Relaxed point defects in Pt2Si3 (P63/mmc)

Each is one defect in a periodic cell, named by the atoms that it adds and removes. Nearby atoms may have rearranged, and its site needn't be the most stable one. Unless it was free, the lattice is the bulk crystal's, which may come from another functional.

One interstitial H atom (HPt16Si24), relaxed in r2SCAN with the lattice free:
41
Lattice="3.8202 6.5906 0.0059 4.2897 -6.8648 -0.3268 0.5002 -0.3013 -12.0031" pbc="T T T"
Si 4.668 -2.654 -11.42
Si 6.57 0.542 -11.44
Si 2.499 0.77 -11.258
Si 4.431 3.956 -11.276
Pt 4.836 -4.999 -10.634
Pt 6.824 -1.777 -10.65
Pt 2.697 -1.577 -10.453
Pt 4.656 1.638 -10.503
Si 2.801 -3.851 -9.58
Si 0.671 -0.403 -9.418
Si 6.521 -3.756 -9.164
Si 4.352 -0.335 -8.971
Pt 4.386 -4.604 -7.898
Pt 6.213 -1.524 -7.932
Pt 4.107 1.929 -7.797
Pt 2.219 -1.172 -7.719
Si 6.259 0.78 -7.081
Si 4.215 -2.43 -6.943
Si 4.08 4.223 -6.91
Si 2.115 1.027 -6.801
Si 6.595 -1.599 -5.559
Si 4.61 -4.819 -5.453
Si 4.508 1.856 -5.432
Si 2.431 -1.397 -5.285
Pt 4.593 -2.522 -4.574
Pt 6.478 0.59 -4.622
Pt 4.292 4.01 -4.45
Pt 2.515 0.934 -4.44
Si 4.396 -0.292 -3.45
Si 2.136 3.163 -3.174
H 1.731 0.118 -3.142
Si 7.803 -0.194 -2.787
Si 5.787 3.278 -2.708
Pt 3.947 -2.204 -1.856
Pt 5.878 1.007 -1.859
Pt 1.735 1.17 -1.676
Pt 3.75 4.409 -1.696
Si 4.155 -4.517 -1.054
Si 6.074 -1.354 -1.053
Si 2.031 -1.147 -0.855
Si 3.898 2.068 -0.917
